Relaxed structures from a DFT study of an adlayer of NH on Si-terminated CoSi2(111)

They can include metastable forms and reference structures, such as a clean host or a free molecule. Learned potentials proposed many of the starting structures, and made any amorphous part.

A slab (Co36H15N15Si72), relaxed in rev-vdW-DF2 with the first 54 atoms held:
138
Lattice="11.3475 0 0 -5.6737 9.8272 0 0 0 27.5" pbc="T T F"
Si 0 2.184 6
Si 3.783 2.184 6
Si 7.565 2.184 6
Si -1.891 5.46 6
Si 1.891 5.46 6
Si 5.674 5.46 6
Si -3.782 8.735 6
Si 0 8.735 6
Si 3.783 8.735 6
Co 1.891 1.092 6.772
Co 5.674 1.092 6.772
Co 9.456 1.092 6.772
Co 0 4.368 6.772
Co 3.783 4.368 6.772
Co 7.565 4.368 6.772
Co -1.891 7.643 6.772
Co 1.891 7.643 6.772
Co 5.674 7.643 6.772
Si 0 0 7.544
Si 3.783 0 7.544
Si 7.565 0 7.544
Si -1.891 3.276 7.544
Si 1.891 3.276 7.544
Si 5.674 3.276 7.544
Si -3.783 6.552 7.544
Si 0 6.552 7.544
Si 3.783 6.552 7.544
Si 1.891 1.092 9.088
Si 5.674 1.092 9.088
Si 9.456 1.092 9.088
Si 0 4.368 9.088
Si 3.783 4.368 9.088
Si 7.565 4.368 9.088
Si -1.891 7.643 9.088
Si 1.891 7.643 9.088
Si 5.674 7.643 9.088
Co 0 0 9.861
Co 3.783 0 9.861
Co 7.565 0 9.861
Co -1.891 3.276 9.861
Co 1.891 3.276 9.861
Co 5.674 3.276 9.861
Co -3.783 6.552 9.861
Co 0 6.552 9.861
Co 3.783 6.552 9.861
Si 0 2.184 10.633
Si 3.783 2.184 10.633
Si 7.565 2.184 10.633
Si -1.891 5.46 10.633
Si 1.891 5.46 10.633
Si 5.674 5.46 10.633
Si -3.782 8.735 10.633
Si 0 8.735 10.633
Si 3.783 8.735 10.633
Si 9.45 3.22 12.172
Si 1.88 3.268 12.16
Si 5.677 3.309 12.191
Si -0.011 6.533 12.161
Si -3.757 6.553 12.176
Si 3.804 6.564 12.177
Si -5.645 9.81 12.188
Si -1.888 9.813 12.169
Si 1.907 9.805 12.176
Co 3.758 2.176 12.896
Co -1.904 5.402 12.934
Co 1.891 5.457 12.922
Co 0.002 8.716 12.912
Co 7.546 2.149 12.957
Co 0.006 2.166 12.978
Co 5.694 5.545 13.036
Co -3.734 8.713 13.013
Co 3.795 8.733 12.989
Si 5.653 1.09 13.717
Si 7.534 4.314 13.746
Si 0.011 4.377 13.71
Si 3.81 4.38 13.672
Si 1.907 7.634 13.725
Si 1.906 1.067 13.795
Si 9.433 1.073 13.799
Si -1.85 7.587 13.763
Si 5.692 7.786 13.854
Si 3.8 2.237 15.12
Si 1.964 5.428 15.148
Si 0.091 8.785 15.127
Si 0.049 2.27 15.184
Si -1.934 5.279 15.157
Si 7.517 2.098 15.302
Si 5.868 5.755 15.26
Si 3.725 8.626 15.324
Si -3.652 8.748 15.317
Co 3.776 4.304 15.941
Co 5.508 1.154 16.023
Co 7.552 4.321 16.046
Co 9.337 0.941 16.101
Co 0.032 4.544 16.098
Co -1.511 7.33 16.089
Co 1.765 7.538 16.061
Co 2.075 1.131 16.17
Co 5.767 7.814 16.345
N 5.595 4.636 16.645
Si 1.871 3.451 16.791
Si -3.397 6.449 16.944
N 3.607 0.661 17.236
Si 5.843 2.978 17.203
N 5.074 9.572 17.227
Si -0.136 1.381 17.318
Si -1 9.159 17.257
Si 2.14 9.553 17.313
Si -1.751 3.92 17.383
Si 3.088 6.125 17.389
H 5.489 5.291 17.47
Si 0.034 6.412 17.61
N 6.144 0.195 17.725
N 2.955 4.407 17.849
N 4.565 6.859 17.757
N 1.361 2.083 17.879
N 9.748 2.243 17.882
N 8.23 4.899 17.892
N -4.225 7.58 17.887
H 3.756 1.324 18.011
N 1.637 6.861 18.098
H 4.481 9.325 18.065
N -0.38 4.803 18.17
N -1.089 7.653 18.194
H 3.646 4.004 18.515
H 4.443 7.533 18.526
H 6.098 0.777 18.573
H 9.167 1.779 18.599
H 7.574 4.585 18.629
H 6.559 7.179 18.649
H 1.842 1.816 18.743
H 1.841 7.664 18.728
N 5.697 3.184 18.848
H 0.288 4.313 18.772
H -1.917 7.45 18.766
N 2.896 9.401 18.824
H 5.836 2.45 19.543
H 2.323 9.515 19.668

A slab (Co36H15N15Si72), relaxed in rev-vdW-DF2 with the first 54 atoms held:
138
Lattice="11.3475 0 0 -5.6737 9.8272 0 0 0 27.5" pbc="T T F"
Si 0 2.184 6
Si 3.783 2.184 6
Si 7.565 2.184 6
Si -1.891 5.46 6
Si 1.891 5.46 6
Si 5.674 5.46 6
Si -3.782 8.735 6
Si 0 8.735 6
Si 3.783 8.735 6
Co 1.891 1.092 6.772
Co 5.674 1.092 6.772
Co 9.456 1.092 6.772
Co 0 4.368 6.772
Co 3.783 4.368 6.772
Co 7.565 4.368 6.772
Co -1.891 7.643 6.772
Co 1.891 7.643 6.772
Co 5.674 7.643 6.772
Si 0 0 7.544
Si 3.783 0 7.544
Si 7.565 0 7.544
Si -1.891 3.276 7.544
Si 1.891 3.276 7.544
Si 5.674 3.276 7.544
Si -3.783 6.552 7.544
Si 0 6.552 7.544
Si 3.783 6.552 7.544
Si 1.891 1.092 9.088
Si 5.674 1.092 9.088
Si 9.456 1.092 9.088
Si 0 4.368 9.088
Si 3.783 4.368 9.088
Si 7.565 4.368 9.088
Si -1.891 7.643 9.088
Si 1.891 7.643 9.088
Si 5.674 7.643 9.088
Co 0 0 9.861
Co 3.783 0 9.861
Co 7.565 0 9.861
Co -1.891 3.276 9.861
Co 1.891 3.276 9.861
Co 5.674 3.276 9.861
Co -3.783 6.552 9.861
Co 0 6.552 9.861
Co 3.783 6.552 9.861
Si 0 2.184 10.633
Si 3.783 2.184 10.633
Si 7.565 2.184 10.633
Si -1.891 5.46 10.633
Si 1.891 5.46 10.633
Si 5.674 5.46 10.633
Si -3.782 8.735 10.633
Si 0 8.735 10.633
Si 3.783 8.735 10.633
Si 9.451 3.22 12.172
Si 1.878 3.267 12.159
Si 5.679 3.309 12.192
Si -0.011 6.528 12.161
Si -3.757 6.551 12.176
Si 3.808 6.563 12.177
Si -5.646 9.807 12.19
Si -1.888 9.812 12.17
Si 1.909 9.805 12.177
Co 3.756 2.178 12.894
Co -1.907 5.4 12.935
Co 1.894 5.454 12.92
Co 0.004 8.711 12.906
Co 0.005 2.164 12.977
Co 7.55 2.152 12.957
Co 5.698 5.544 13.038
Co -3.735 8.71 13.014
Co 3.795 8.732 12.993
Si 5.654 1.088 13.704
Si 0.012 4.375 13.706
Si 3.814 4.379 13.672
Si 1.907 7.631 13.726
Si 1.905 1.065 13.792
Si 9.432 1.071 13.802
Si 7.533 4.313 13.758
Si -1.848 7.587 13.763
Si 5.691 7.784 13.862
Si 3.798 2.237 15.119
Si 1.973 5.426 15.144
Si 0.093 8.782 15.122
Si 0.043 2.263 15.184
Si -1.933 5.284 15.158
Si 7.517 2.1 15.305
Si 5.856 5.749 15.269
Si 3.718 8.625 15.331
Si -3.652 8.746 15.319
Co 3.79 4.31 15.943
Co 5.505 1.144 15.995
Co 9.334 0.942 16.104
Co 7.55 4.327 16.062
Co 0.038 4.543 16.085
Co -1.501 7.339 16.088
Co 1.76 7.527 16.064
Co 2.075 1.129 16.163
Co 5.766 7.81 16.355
N 5.602 4.641 16.681
Si 1.869 3.432 16.765
Si -3.39 6.461 16.931
N 3.623 0.672 17.213
Si 5.838 2.963 17.175
N 5.067 9.561 17.236
Si -0.134 1.366 17.323
Si -0.98 9.171 17.268
Si 2.126 9.56 17.322
Si -1.728 3.919 17.369
Si 3.088 6.12 17.387
H 5.483 5.32 17.489
Si 0.045 6.417 17.613
N 6.146 0.224 17.719
N 2.936 4.396 17.831
N 4.572 6.834 17.791
N 1.363 2.073 17.875
N 9.752 2.243 17.879
N 8.267 4.915 17.886
N -4.216 7.582 17.889
H 3.801 1.34 17.982
N 1.648 6.859 18.106
H 4.462 9.321 18.07
N -0.357 4.802 18.163
N -1.083 7.656 18.186
H 6.062 0.926 18.504
H 3.572 3.958 18.518
H 4.425 7.532 18.536
H 9.165 1.808 18.607
H 1.858 1.803 18.73
H 7.696 4.662 18.699
H 6.567 7.19 18.654
H 1.871 7.681 18.717
N 5.652 2.71 18.807
H 0.321 4.314 18.754
H -1.908 7.459 18.763
N 2.888 9.344 18.823
H 5.738 3.448 19.509
H 2.331 9.575 19.654

A slab (Co36H16N16Si72), relaxed in rev-vdW-DF2 with the first 54 atoms held:
140
Lattice="11.3475 0 0 -5.6737 9.8272 0 0 0 27.5" pbc="T T F"
Si 0 2.184 6
Si 3.783 2.184 6
Si 7.565 2.184 6
Si -1.891 5.46 6
Si 1.891 5.46 6
Si 5.674 5.46 6
Si -3.782 8.735 6
Si 0 8.735 6
Si 3.783 8.735 6
Co 1.891 1.092 6.772
Co 5.674 1.092 6.772
Co 9.456 1.092 6.772
Co 0 4.368 6.772
Co 3.783 4.368 6.772
Co 7.565 4.368 6.772
Co -1.891 7.643 6.772
Co 1.891 7.643 6.772
Co 5.674 7.643 6.772
Si 0 0 7.544
Si 3.783 0 7.544
Si 7.565 0 7.544
Si -1.891 3.276 7.544
Si 1.891 3.276 7.544
Si 5.674 3.276 7.544
Si -3.783 6.552 7.544
Si 0 6.552 7.544
Si 3.783 6.552 7.544
Si 1.891 1.092 9.088
Si 5.674 1.092 9.088
Si 9.456 1.092 9.088
Si 0 4.368 9.088
Si 3.783 4.368 9.088
Si 7.565 4.368 9.088
Si -1.891 7.643 9.088
Si 1.891 7.643 9.088
Si 5.674 7.643 9.088
Co 0 0 9.861
Co 3.783 0 9.861
Co 7.565 0 9.861
Co -1.891 3.276 9.861
Co 1.891 3.276 9.861
Co 5.674 3.276 9.861
Co -3.783 6.552 9.861
Co 0 6.552 9.861
Co 3.783 6.552 9.861
Si 0 2.184 10.633
Si 3.783 2.184 10.633
Si 7.565 2.184 10.633
Si -1.891 5.46 10.633
Si 1.891 5.46 10.633
Si 5.674 5.46 10.633
Si -3.782 8.735 10.633
Si 0 8.735 10.633
Si 3.783 8.735 10.633
Si 7.565 0.026 12.146
Si -1.833 3.252 12.153
Si 1.905 3.265 12.181
Si 5.678 3.321 12.183
Si -3.771 6.53 12.179
Si -0.009 6.551 12.16
Si 3.762 6.561 12.166
Si -5.635 9.812 12.189
Si -1.93 9.804 12.188
Co 7.615 2.231 12.893
Co -1.858 5.409 12.914
Co -0.016 8.736 12.887
Co 3.751 8.779 12.909
Co 0.015 2.156 13.029
Co 3.813 2.193 12.998
Co 1.879 5.471 12.961
Co 5.635 5.519 13.049
Co -3.772 8.651 13.131
Si 5.782 1.098 13.613
Si 1.932 1.102 13.748
Si 7.531 4.403 13.678
Si 1.876 7.651 13.703
Si 9.449 1.114 13.812
Si 0.063 4.337 13.755
Si 3.744 4.358 13.787
Si -1.831 7.588 13.823
Si 5.547 7.723 13.769
Si -1.823 5.247 15.099
Si 0.056 8.778 15.104
Si 4.013 1.866 15.184
Si 7.642 2.333 15.159
Si 1.854 5.534 15.236
Si 3.567 8.805 15.152
Si 0.131 2.213 15.289
Si 5.311 5.742 15.28
Si -4.335 8.86 15.331
Co 5.959 1.07 15.92
Co 2.015 0.955 16.017
Co 7.58 4.465 15.974
Co 3.62 4.462 16.112
Co -1.095 7.17 16.149
Co 1.813 7.756 16.093
Co 9.031 0.922 16.217
Co 0.059 4.492 16.211
Co 5.131 7.779 16.329
N 3.136 2.513 16.606
Si -3.151 6.517 16.614
N 5.614 4.592 16.654
N -4.295 7.774 16.787
Si 6.128 2.957 17.105
Si 1.738 3.415 17.274
Si -0.321 1.417 17.445
H 3.722 2.237 17.419
Si -1.88 3.998 17.364
Si -1.301 9.039 17.357
N 4.797 9.616 17.404
H 5.588 5.239 17.487
H -3.998 8.479 17.525
Si 3.24 6.097 17.593
Si 1.78 9.706 17.585
N -2.812 9.787 17.623
Si 0.181 6.288 17.722
N 5.715 0.235 17.778
N 9.466 2.296 17.819
N 8.211 5.199 17.824
N 1.76 6.932 18.034
N 4.7 6.786 18.059
N 2.867 4.462 18.2
H 4.211 9.387 18.239
N -0.469 4.742 18.275
N -0.988 7.502 18.274
H 2.901 0.632 18.398
N 0.943 2.244 18.358
H 5.596 1.005 18.499
H 8.904 1.957 18.618
H 7.568 5.075 18.612
N 5.938 2.716 18.741
H 3.616 3.975 18.717
H 1.917 7.7 18.742
H -1.778 7.082 18.777
H 4.691 7.449 18.841
H 0.046 4.083 18.873
N 2.506 9.482 19.076
H 1.308 1.919 19.254
H 5.92 3.49 19.41
H 1.917 9.667 19.895

A slab (Co36H16N16Si72), relaxed in rev-vdW-DF2 with the first 54 atoms held:
140
Lattice="11.3475 0 0 -5.6737 9.8272 0 0 0 27.5" pbc="T T F"
Si 0 2.184 6
Si 3.783 2.184 6
Si 7.565 2.184 6
Si -1.891 5.46 6
Si 1.891 5.46 6
Si 5.674 5.46 6
Si -3.782 8.735 6
Si 0 8.735 6
Si 3.783 8.735 6
Co 1.891 1.092 6.772
Co 5.674 1.092 6.772
Co 9.456 1.092 6.772
Co 0 4.368 6.772
Co 3.783 4.368 6.772
Co 7.565 4.368 6.772
Co -1.891 7.643 6.772
Co 1.891 7.643 6.772
Co 5.674 7.643 6.772
Si 0 0 7.544
Si 3.783 0 7.544
Si 7.565 0 7.544
Si -1.891 3.276 7.544
Si 1.891 3.276 7.544
Si 5.674 3.276 7.544
Si -3.783 6.552 7.544
Si 0 6.552 7.544
Si 3.783 6.552 7.544
Si 1.891 1.092 9.088
Si 5.674 1.092 9.088
Si 9.456 1.092 9.088
Si 0 4.368 9.088
Si 3.783 4.368 9.088
Si 7.565 4.368 9.088
Si -1.891 7.643 9.088
Si 1.891 7.643 9.088
Si 5.674 7.643 9.088
Co 0 0 9.861
Co 3.783 0 9.861
Co 7.565 0 9.861
Co -1.891 3.276 9.861
Co 1.891 3.276 9.861
Co 5.674 3.276 9.861
Co -3.783 6.552 9.861
Co 0 6.552 9.861
Co 3.783 6.552 9.861
Si 0 2.184 10.633
Si 3.783 2.184 10.633
Si 7.565 2.184 10.633
Si -1.891 5.46 10.633
Si 1.891 5.46 10.633
Si 5.674 5.46 10.633
Si -3.782 8.735 10.633
Si 0 8.735 10.633
Si 3.783 8.735 10.633
Si 7.576 0.055 12.157
Si 1.907 3.22 12.168
Si -1.86 3.288 12.156
Si 5.682 3.3 12.178
Si 0.016 6.537 12.156
Si -3.757 6.561 12.174
Si 3.8 6.552 12.162
Si -1.895 9.781 12.186
Si 5.676 9.779 12.198
Co 7.598 2.248 12.904
Co 1.925 5.41 12.94
Co -1.867 5.465 12.933
Co 0.043 8.731 12.891
Co 3.812 2.131 12.991
Co -0.017 2.153 12.973
Co 5.689 5.52 12.985
Co 3.721 8.727 12.979
Co -3.737 8.669 13.145
Si 1.845 1.057 13.745
Si 5.747 1.109 13.709
Si 3.834 4.343 13.703
Si 0.025 4.373 13.703
Si 7.551 4.423 13.713
Si 1.889 7.548 13.699
Si 9.415 1.059 13.79
Si -1.796 7.634 13.839
Si 5.589 7.747 13.81
Si -1.884 5.403 15.146
Si 0.238 8.765 15.066
Si 3.579 2.192 15.155
Si -0.019 2.28 15.179
Si 7.671 2.349 15.154
Si 2.026 5.372 15.182
Si 5.5 5.732 15.206
Si 3.448 8.574 15.33
Si -4.16 8.812 15.392
Co 6.105 1.006 16.02
Co 3.876 4.29 16.02
Co 7.621 4.422 16.041
Co 9.033 0.86 16.128
Co 1.88 1.123 16.133
Co 0.051 4.546 16.092
Co -1.025 7.261 16.156
Co 1.598 7.358 16.223
Co 5.315 7.791 16.177
N 4.72 2.364 16.533
N 5.739 4.779 16.704
Si 1.817 3.354 16.798
Si -1.209 9.36 16.875
N -4.112 7.748 16.953
Si -2.841 6.597 17.169
N 4.824 9.505 17.232
Si -0.33 1.308 17.267
H 4.198 1.999 17.344
Si 6.177 3.118 17.258
Si -1.797 3.865 17.294
Si 1.844 9.442 17.432
N 3.033 0.202 17.476
H 5.578 5.516 17.48
Si 3.057 6.064 17.464
H -4.059 8.471 17.692
N 9.547 2.188 17.803
N 2.927 4.3 17.842
Si 0.044 6.236 17.83
N 4.552 6.779 17.84
N 5.826 0.045 17.854
N 1.11 2.076 17.924
N 8.278 4.998 17.87
H 4.239 9.279 18.081
N -0.375 4.581 18.171
H 3.165 0.763 18.326
N 1.621 6.723 18.333
N -1.436 7.134 18.259
H 5.765 0.834 18.545
H 8.977 1.803 18.571
H 3.521 3.918 18.593
H 4.509 7.431 18.632
H 0.245 3.955 18.69
H 7.712 4.811 18.705
H 1.571 1.754 18.78
H -1.41 8.007 18.793
N 6.001 2.791 18.867
H 1.853 7.596 18.871
N 2.668 9.337 18.906
H 6.687 2.985 19.595
H 2.113 9.566 19.738

A slab (Co36H16N16Si72), relaxed in rev-vdW-DF2 with the first 54 atoms held:
140
Lattice="11.3475 0 0 -5.6737 9.8272 0 0 0 27.5" pbc="T T F"
Si 0 2.184 6
Si 3.783 2.184 6
Si 7.565 2.184 6
Si -1.891 5.46 6
Si 1.891 5.46 6
Si 5.674 5.46 6
Si -3.782 8.735 6
Si 0 8.735 6
Si 3.783 8.735 6
Co 1.891 1.092 6.772
Co 5.674 1.092 6.772
Co 9.456 1.092 6.772
Co 0 4.368 6.772
Co 3.783 4.368 6.772
Co 7.565 4.368 6.772
Co -1.891 7.643 6.772
Co 1.891 7.643 6.772
Co 5.674 7.643 6.772
Si 0 0 7.544
Si 3.783 0 7.544
Si 7.565 0 7.544
Si -1.891 3.276 7.544
Si 1.891 3.276 7.544
Si 5.674 3.276 7.544
Si -3.783 6.552 7.544
Si 0 6.552 7.544
Si 3.783 6.552 7.544
Si 1.891 1.092 9.088
Si 5.674 1.092 9.088
Si 9.456 1.092 9.088
Si 0 4.368 9.088
Si 3.783 4.368 9.088
Si 7.565 4.368 9.088
Si -1.891 7.643 9.088
Si 1.891 7.643 9.088
Si 5.674 7.643 9.088
Co 0 0 9.861
Co 3.783 0 9.861
Co 7.565 0 9.861
Co -1.891 3.276 9.861
Co 1.891 3.276 9.861
Co 5.674 3.276 9.861
Co -3.783 6.552 9.861
Co 0 6.552 9.861
Co 3.783 6.552 9.861
Si 0 2.184 10.633
Si 3.783 2.184 10.633
Si 7.565 2.184 10.633
Si -1.891 5.46 10.633
Si 1.891 5.46 10.633
Si 5.674 5.46 10.633
Si -3.782 8.735 10.633
Si 0 8.735 10.633
Si 3.783 8.735 10.633
Si -1.862 3.284 12.144
Si 1.937 3.262 12.155
Si 5.685 3.301 12.197
Si -0.022 6.521 12.153
Si -3.777 6.551 12.18
Si 3.785 6.573 12.185
Si -5.644 9.795 12.171
Si -1.906 9.815 12.17
Si 1.89 9.816 12.163
Co 0.061 2.204 12.944
Co -1.912 5.431 12.947
Co 1.885 5.435 12.913
Co -0.025 8.716 12.901
Co 3.779 2.153 12.964
Co 7.603 2.202 12.964
Co 5.669 5.534 13.017
Co -3.758 8.727 13.017
Co 3.742 8.713 13.131
Si 9.538 1.118 13.513
Si 5.695 1.1 13.659
Si 3.815 4.349 13.705
Si -0.02 4.375 13.718
Si 1.792 7.579 13.71
Si 1.913 1.071 13.828
Si 7.514 4.338 13.765
Si -1.892 7.598 13.755
Si 5.693 7.749 13.817
Si 1.928 5.341 15.126
Si -0.035 8.767 15.128
Si 7.839 1.68 15.165
Si 0.044 2.235 15.169
Si -1.981 5.292 15.181
Si 3.832 2.047 15.254
Si 5.778 5.744 15.268
Si -3.69 8.746 15.333
Si 3.506 8.193 15.389
Co 9.671 0.47 15.677
Co 5.82 1.046 15.924
Co 3.727 4.226 15.971
Co 7.478 4.447 16.051
Co -0.037 4.589 16.12
Co 1.501 7.346 16.117
Co -1.599 7.397 16.096
Co 2.008 1.09 16.262
Co 5.621 7.855 16.317
N 7.118 2.546 16.596
N 5.529 4.667 16.722
Si 1.774 3.42 16.759
Si -3.455 6.446 16.915
Si 1.826 9.497 17.059
Si 5.39 2.94 17.17
Si -1.341 9.222 17.327
N 4.996 9.64 17.294
Si -0.421 1.496 17.378
H 7.628 2.22 17.432
Si 2.935 6.129 17.434
H 5.361 5.358 17.504
Si -1.686 4.023 17.606
N 5.86 0.123 17.708
N 3.033 0.384 17.712
Si -0.042 6.545 17.712
N 1.17 2.113 17.814
N 2.794 4.421 17.845
N 4.418 6.893 17.754
N 6.968 7.528 17.802
N 8.244 4.96 17.939
H 4.253 9.397 18.01
N 1.571 6.938 18.238
N -1.276 7.659 18.218
H 3.377 1.149 18.322
N 9.767 2.446 18.274
N -0.32 4.923 18.255
H 5.792 0.846 18.463
H 3.417 3.938 18.528
H 4.316 7.589 18.503
N 2.669 9.707 18.532
H 9.012 1.806 18.603
H 6.405 7.174 18.583
H 1.607 1.812 18.693
H 1.814 7.829 18.715
N 5.03 2.628 18.756
H 0.391 4.473 18.837
H 7.657 4.762 18.756
H -2.081 7.39 18.793
H 2.035 9.772 19.339
H 5.346 3.249 19.504

A slab (Co36H17N17Si72), relaxed in rev-vdW-DF2 with the first 54 atoms held:
142
Lattice="11.3475 0 0 -5.6737 9.8272 0 0 0 27.5" pbc="T T F"
Si 0 2.184 6
Si 3.783 2.184 6
Si 7.565 2.184 6
Si -1.891 5.46 6
Si 1.891 5.46 6
Si 5.674 5.46 6
Si -3.782 8.735 6
Si 0 8.735 6
Si 3.783 8.735 6
Co 1.891 1.092 6.772
Co 5.674 1.092 6.772
Co 9.456 1.092 6.772
Co 0 4.368 6.772
Co 3.783 4.368 6.772
Co 7.565 4.368 6.772
Co -1.891 7.643 6.772
Co 1.891 7.643 6.772
Co 5.674 7.643 6.772
Si 0 0 7.544
Si 3.783 0 7.544
Si 7.565 0 7.544
Si -1.891 3.276 7.544
Si 1.891 3.276 7.544
Si 5.674 3.276 7.544
Si -3.783 6.552 7.544
Si 0 6.552 7.544
Si 3.783 6.552 7.544
Si 1.891 1.092 9.088
Si 5.674 1.092 9.088
Si 9.456 1.092 9.088
Si 0 4.368 9.088
Si 3.783 4.368 9.088
Si 7.565 4.368 9.088
Si -1.891 7.643 9.088
Si 1.891 7.643 9.088
Si 5.674 7.643 9.088
Co 0 0 9.861
Co 3.783 0 9.861
Co 7.565 0 9.861
Co -1.891 3.276 9.861
Co 1.891 3.276 9.861
Co 5.674 3.276 9.861
Co -3.783 6.552 9.861
Co 0 6.552 9.861
Co 3.783 6.552 9.861
Si 0 2.184 10.633
Si 3.783 2.184 10.633
Si 7.565 2.184 10.633
Si -1.891 5.46 10.633
Si 1.891 5.46 10.633
Si 5.674 5.46 10.633
Si -3.782 8.735 10.633
Si 0 8.735 10.633
Si 3.783 8.735 10.633
Si 9.436 3.297 12.147
Si -0.007 6.518 12.138
Si 1.968 3.285 12.156
Si 5.706 3.278 12.197
Si 7.565 6.547 12.188
Si 3.814 6.589 12.179
Si -1.905 9.798 12.178
Si 1.888 9.823 12.169
Si 5.685 9.801 12.167
Co 0.035 2.272 12.885
Co -1.902 5.449 12.933
Co 1.94 5.459 12.919
Co -0.013 8.691 12.892
Co 3.826 2.152 12.967
Co 7.609 2.165 13.018
Co 5.674 5.5 13.017
Co -3.787 8.703 13.079
Co 3.748 8.737 13.164
Si 9.568 1.146 13.532
Si 1.835 1.103 13.664
Si 5.699 1.081 13.709
Si 0.03 4.426 13.674
Si 3.838 4.38 13.746
Si 1.831 7.573 13.711
Si 7.496 4.315 13.769
Si -1.922 7.614 13.764
Si 5.625 7.663 13.812
Si 3.463 2.279 15.116
Si -2.01 5.121 15.124
Si 0.062 8.735 15.078
Si -0.079 2.437 15.181
Si 1.937 5.373 15.151
Si 7.896 1.577 15.27
Si 5.852 5.705 15.314
Si -4.08 8.936 15.282
Si 3.411 8.264 15.472
Co 9.941 0.487 15.668
Co -1.005 6.941 15.835
Co 5.881 0.882 15.997
Co 1.688 1.276 15.967
Co 3.669 4.295 16.059
Co 7.557 4.421 16.065
Co -0.053 4.684 16.135
Co 1.478 7.303 16.253
Co 5.523 7.849 16.312
N 4.475 2.195 16.587
N 7.227 2.486 16.727
N -3.034 9.462 16.723
N 5.557 4.699 16.806
Si 1.628 3.525 16.935
Si -1.453 8.722 17.082
Si -2.889 6.43 17.16
Si 1.519 9.379 17.223
H 3.89 1.738 17.301
N 5.002 9.554 17.435
Si -0.345 1.396 17.519
H 7.837 2.154 17.495
Si 5.716 3.088 17.485
H 5.381 5.449 17.539
H -3.648 9.044 17.474
Si 2.9 6.163 17.567
N 7.042 7.321 17.553
N -0.2 9.75 17.744
N 1.304 1.992 17.814
N 2.801 4.431 17.939
N 8.473 4.8 17.906
N 4.413 6.876 17.853
Si -1.254 4.051 18.014
H 4.157 9.371 18.039
Si -0.161 6.358 18.051
H 6.518 6.904 18.333
N 1.482 6.923 18.368
N -1.613 7.448 18.396
H 5.354 0.593 18.53
N -1.35 2.391 18.5
N 2.483 9.759 18.546
H 1.855 1.664 18.615
H 3.442 4.006 18.641
H 4.413 7.549 18.627
H 9.158 1.889 18.829
H 7.894 4.712 18.754
H 1.717 7.793 18.886
N 5.35 2.799 19.051
N -0.518 5.091 19.232
H 7.603 0.172 19.377
H -1.885 7.614 19.381
H 0.319 4.716 19.688
H 5.885 3.125 19.854

A slab (Co36H17N17Si72), relaxed in rev-vdW-DF2 with the first 54 atoms held:
142
Lattice="11.3475 0 0 -5.6737 9.8272 0 0 0 27.5" pbc="T T F"
Si 0 2.184 6
Si 3.783 2.184 6
Si 7.565 2.184 6
Si -1.891 5.46 6
Si 1.891 5.46 6
Si 5.674 5.46 6
Si -3.782 8.735 6
Si 0 8.735 6
Si 3.783 8.735 6
Co 1.891 1.092 6.772
Co 5.674 1.092 6.772
Co 9.456 1.092 6.772
Co 0 4.368 6.772
Co 3.783 4.368 6.772
Co 7.565 4.368 6.772
Co -1.891 7.643 6.772
Co 1.891 7.643 6.772
Co 5.674 7.643 6.772
Si 0 0 7.544
Si 3.783 0 7.544
Si 7.565 0 7.544
Si -1.891 3.276 7.544
Si 1.891 3.276 7.544
Si 5.674 3.276 7.544
Si -3.783 6.552 7.544
Si 0 6.552 7.544
Si 3.783 6.552 7.544
Si 1.891 1.092 9.088
Si 5.674 1.092 9.088
Si 9.456 1.092 9.088
Si 0 4.368 9.088
Si 3.783 4.368 9.088
Si 7.565 4.368 9.088
Si -1.891 7.643 9.088
Si 1.891 7.643 9.088
Si 5.674 7.643 9.088
Co 0 0 9.861
Co 3.783 0 9.861
Co 7.565 0 9.861
Co -1.891 3.276 9.861
Co 1.891 3.276 9.861
Co 5.674 3.276 9.861
Co -3.783 6.552 9.861
Co 0 6.552 9.861
Co 3.783 6.552 9.861
Si 0 2.184 10.633
Si 3.783 2.184 10.633
Si 7.565 2.184 10.633
Si -1.891 5.46 10.633
Si 1.891 5.46 10.633
Si 5.674 5.46 10.633
Si -3.782 8.735 10.633
Si 0 8.735 10.633
Si 3.783 8.735 10.633
Si -1.9 3.294 12.143
Si -0.013 6.523 12.148
Si 1.965 3.294 12.159
Si 5.71 3.283 12.2
Si 7.557 6.548 12.185
Si 3.809 6.609 12.189
Si -1.912 9.796 12.184
Si 1.884 9.812 12.174
Si 5.696 9.784 12.175
Co 0.046 2.249 12.874
Co -1.915 5.448 12.898
Co 1.935 5.474 12.92
Co -0.028 8.69 12.9
Co 3.821 2.161 12.956
Co 7.621 2.167 13.007
Co 5.666 5.514 13.021
Co -3.767 8.682 13.108
Co 3.741 8.739 13.216
Si 9.576 1.15 13.526
Si 0.027 4.404 13.645
Si 1.845 1.09 13.678
Si 5.7 1.078 13.674
Si 3.83 4.387 13.75
Si 1.806 7.58 13.741
Si 7.512 4.324 13.75
Si -1.897 7.575 13.844
Si 5.629 7.684 13.844
Si 3.473 2.277 15.113
Si -1.957 5.202 15.094
Si -0.022 8.668 15.123
Si -0.053 2.409 15.16
Si 1.93 5.376 15.162
Si 7.898 1.51 15.253
Si 5.84 5.721 15.311
Si -4.017 8.925 15.331
Si 3.379 8.229 15.519
Co 9.959 0.427 15.642
Co 5.875 0.879 15.929
Co 1.716 1.26 15.986
Co 7.578 4.469 16.025
Co -0.035 4.605 16.027
Co 3.678 4.291 16.053
Co -1.048 6.957 16.141
Co 1.445 7.288 16.294
Co 5.52 7.878 16.347
N 4.516 2.227 16.562
N 7.302 2.545 16.65
N 5.555 4.722 16.799
N -3.033 9.481 16.823
Si 1.634 3.521 16.925
Si -3.049 6.381 17.025
Si 1.511 9.388 17.212
H 3.948 1.766 17.288
H 7.947 2.27 17.413
Si 5.783 3.105 17.443
Si -1.486 8.725 17.381
N 4.982 9.587 17.44
Si -0.374 1.433 17.491
H 5.375 5.462 17.54
H -3.695 9.085 17.539
Si 2.853 6.173 17.624
N 7.001 7.331 17.605
N 5.497 0.048 17.675
N 1.286 1.998 17.804
Si -1.236 4.144 17.94
N 2.795 4.432 17.937
N 8.459 4.837 17.895
N 4.38 6.887 17.864
H 4.122 9.417 18.042
Si -0.284 6.625 18.318
N -1.37 2.474 18.424
H 6.51 6.944 18.42
N 1.472 6.951 18.444
H 5.444 0.74 18.458
N 2.482 9.7 18.546
H 1.822 1.657 18.609
H 3.427 4.01 18.645
H 4.39 7.56 18.639
H 7.887 4.7 18.74
H 9.193 2.034 18.917
N -1.393 7.855 18.926
H 1.785 7.858 18.867
N 5.46 2.788 19.013
N -0.526 5.132 19.199
H 7.637 0.274 19.336
H 0.32 4.768 19.645
H 5.99 3.13 19.812
H -1.321 8.29 19.852
